Relaxed structures: C2/c Bi2Se3O10(100) on Fm-3m SrF2(111)

1 cell of Bi2Se3O10(100) on 4 of SrF2(111), with [010] along [1-21]; the film is strained by +1.7% and −4.7% in the plane and +0.7% along its normal. The learned potential PET-MAD placed the film on the substrate, for up to three pairs of terminations. DFT then relaxed up to 6 Å on each side of the interface, with the rest of the substrate held and the rest of the film rigid, and the same atoms of each slab alone.

The interface (12 Bi, 48 F, 60 O, 18 Se and 24 Sr atoms), relaxed in r2SCAN+rVV10:
162
Lattice="0 7.0715 0 -8.1655 0 0 0 0 56" pbc="T T F"
F -8.161 0.002 6.833
F -4.078 0.002 6.833
F -6.12 3.538 6.833
F -2.037 3.538 6.833
Sr -6.122 1.178 7.648
Sr -2.039 1.178 7.648
Sr -8.164 4.714 7.648
Sr -4.081 4.714 7.648
F -8.162 2.357 8.487
F -4.079 2.357 8.487
F -6.12 5.893 8.487
F -2.038 5.893 8.487
F -6.123 1.18 10.125
F -2.04 1.18 10.125
F -8.164 4.716 10.125
F -4.081 4.716 10.125
Sr -4.085 2.357 10.964
Sr -0.002 2.357 10.964
Sr -6.126 5.893 10.964
Sr -2.043 5.893 10.964
F -4.083 0 11.801
F 0 0 11.801
F -6.124 3.536 11.801
F -2.041 3.536 11.801
F -4.083 2.357 13.468
F 0 2.357 13.468
F -6.124 5.893 13.468
F -2.041 5.893 13.468
Sr -4.083 0 14.301
Sr 0 0 14.301
Sr -6.124 3.536 14.301
Sr -2.041 3.536 14.301
F -6.124 1.179 15.134
F -2.041 1.179 15.134
F -4.083 4.714 15.134
F 0 4.714 15.134
F -4.083 0 16.801
F 0 0 16.801
F -6.124 3.536 16.801
F -2.041 3.536 16.801
Sr -6.124 1.179 17.634
Sr -2.041 1.179 17.634
Sr -4.083 4.714 17.634
Sr 0 4.714 17.634
F -4.083 2.357 18.468
F 0 2.357 18.468
F -6.124 5.893 18.468
F -2.041 5.893 18.468
F -6.124 1.179 20.135
F -2.041 1.179 20.135
F -4.083 4.714 20.135
F 0 4.714 20.135
Sr -4.077 2.35 20.95
Sr -0.001 2.365 20.968
Sr -6.128 5.894 20.972
Sr -2.035 5.892 20.981
F -8.162 0.022 21.813
F -6.112 3.529 21.785
F -2.046 3.536 21.816
F -4.082 7.057 21.811
F -4.053 2.322 23.42
F -0.003 2.394 23.468
F -6.141 5.888 23.46
F -2.011 5.902 23.469
Sr -8.152 0.096 24.314
Sr -6.04 3.503 24.263
Sr -2.093 3.506 24.312
Sr -4.081 7.039 24.289
F -0.015 4.716 24.975
F -6.062 1.19 25.08
F -4.057 4.709 25.069
F -2.087 1.177 25.167
O -6.64 3.821 26.772
O -7.815 6.388 26.837
O -1.313 4.086 27.028
Se -7.941 4.775 27.042
O -4.279 6.579 28.418
Se -6.758 1.415 28.527
Se -2.742 0.174 28.552
O -0.223 1.826 28.773
O -7.849 4.73 28.809
O -5.819 2.574 29.39
Bi -1.5 3.586 29.383
O -1.926 6.153 29.621
O -2.939 1.457 29.714
Bi -5.767 5.274 29.741
O -6.675 0.248 29.843
O -3.621 3.804 31.066
Bi -4.816 1.844 31.306
O -0.423 2.981 31.316
Bi -0.871 0.06 31.447
O -7.609 5.425 31.365
O -4.463 6.251 31.383
O -6.063 3.672 31.935
Se -7.689 3.981 32.347
Se -3.674 5.044 32.312
O -2.016 5.424 32.265
O -6.79 1.144 32.724
O -2.711 0.971 32.76
O -4.129 2.808 33.876
O -0.127 6.524 33.866
Se -6.883 0.254 34.115
Se -2.789 1.888 34.137
O -1.375 2.683 34.387
O -5.537 6.411 34.376
O -2.885 0.997 35.529
O -6.964 1.17 35.494
Se -5.883 4.033 35.933
Se -1.803 5.151 35.915
O -7.555 3.759 36.035
O -3.457 5.517 35.983
Bi -4.72 0.12 36.822
Bi -0.629 2.027 36.809
O -5.091 2.861 36.91
O -1.038 6.316 36.917
O -1.851 3.896 37.144
O -5.897 5.296 37.163
O -6.877 0.387 38.396
O -2.751 1.779 38.417
O -3.566 6.436 38.644
O -7.669 2.818 38.654
Bi -8.048 5.561 38.735
Bi -3.97 3.645 38.754
O -5.209 1.909 39.526
O -1.147 0.159 39.588
Se -2.802 0.524 39.649
Se -6.881 1.645 39.632
O -1.716 4.68 40.039
O -5.801 4.507 40.076
O -3.218 2.989 41.182
O -7.22 6.344 41.192
Se -1.809 3.789 41.431
Se -5.88 5.424 41.452
O -0.463 2.876 41.692
O -4.466 6.219 41.703
O -5.976 4.533 42.845
O -1.889 4.706 42.809
O -2.573 0.282 43.271
Se -0.906 0.642 43.314
Se -5.137 1.691 43.257
O -6.706 2.076 43.736
Bi -3.746 5.64 44.049
O -5.153 0.272 44.226
O -4.109 2.708 44.224
Bi -7.974 3.881 44.312
O -0.217 6.512 44.284
O -1.05 1.928 44.537
O -1.772 4.244 45.786
O -6.204 5.474 45.804
O -2.804 6.626 45.931
Bi -3.08 2.165 46.029
Bi -7.115 0.368 46.147
O -7.023 3.139 46.309
O -4.378 3.942 46.65
O -4.932 1.151 46.803
Se -2.051 5.497 46.994
Se -5.987 4.275 47.076
O -0.533 6.148 47.208
O -6.544 0.092 48.393
Se -5.115 0.955 48.519
O -3.855 0.104 49.041
O -5.319 2.434 49.132

The strained slab of C2/c Bi2Se3O10(100) alone (12 Bi, 60 O and 18 Se atoms), relaxed in r2SCAN+rVV10:
90
Lattice="0 7.0715 0 -8.1655 0 0 0 0 35.84" pbc="T T F"
O -7.927 6.053 6.539
O -7.029 3.424 6.675
Se -8.049 4.578 7.151
O -1.471 4.03 7.32
Se -2.76 0.242 8.739
Se -6.806 1.422 8.735
O -4.292 6.631 8.685
O -7.779 4.734 8.885
O -0.258 1.827 9.03
O -5.838 2.582 9.553
Bi -1.49 3.65 9.603
O -1.891 6.239 9.783
O -2.932 1.544 9.889
Bi -5.763 5.308 9.973
O -6.709 0.256 10.063
O -3.638 3.842 11.251
Bi -4.804 1.878 11.495
O -7.643 5.396 11.497
Bi -0.833 0.098 11.628
O -0.389 2.944 11.557
O -4.467 6.283 11.605
O -6.045 3.695 12.153
O -2.002 5.441 12.428
Se -3.657 5.072 12.515
Se -7.682 3.987 12.551
O -6.764 1.143 12.916
O -2.684 0.971 12.953
O -4.103 2.808 14.069
O -0.101 6.524 14.059
Se -6.857 0.253 14.308
Se -2.762 1.888 14.329
O -1.348 2.683 14.58
O -5.511 6.411 14.569
O -2.858 0.997 15.722
O -6.937 1.169 15.686
Se -5.857 4.033 16.125
Se -1.776 5.15 16.108
O -7.528 3.759 16.228
O -3.431 5.517 16.175
Bi -4.693 0.12 17.015
Bi -0.603 2.027 17.001
O -5.065 2.861 17.102
O -1.012 6.315 17.109
O -1.824 3.896 17.336
O -5.871 5.296 17.355
O -6.851 0.387 18.588
O -2.724 1.778 18.609
O -7.643 2.817 18.846
O -3.54 6.435 18.836
Bi -3.943 3.645 18.947
Bi -8.022 5.561 18.928
O -5.183 1.909 19.719
O -1.121 0.159 19.781
Se -2.775 0.523 19.841
Se -6.855 1.645 19.824
O -1.689 4.679 20.232
O -5.775 4.507 20.268
O -3.192 2.988 21.374
O -7.194 6.343 21.384
Se -1.782 3.789 21.623
Se -5.853 5.423 21.645
O -0.436 2.875 21.884
O -4.439 6.218 21.895
O -5.949 4.533 23.037
O -1.863 4.705 23.002
Se -5.11 1.69 23.449
O -2.546 0.282 23.463
Se -0.88 0.642 23.506
O -6.679 2.075 23.928
Bi -3.719 5.64 24.241
O -5.126 0.272 24.419
O -4.082 2.708 24.416
Bi -7.948 3.881 24.505
O -0.191 6.511 24.476
O -1.023 1.928 24.729
O -1.746 4.243 25.979
O -6.177 5.474 25.997
O -2.777 6.626 26.124
Bi -3.054 2.164 26.221
Bi -7.088 0.368 26.34
O -6.997 3.138 26.501
O -4.351 3.941 26.843
O -4.905 1.151 26.995
Se -2.025 5.496 27.186
Se -5.961 4.275 27.268
O -0.506 6.147 27.401
O -6.517 0.091 28.585
Se -5.088 0.954 28.712
O -3.828 0.104 29.234
O -5.293 2.433 29.324
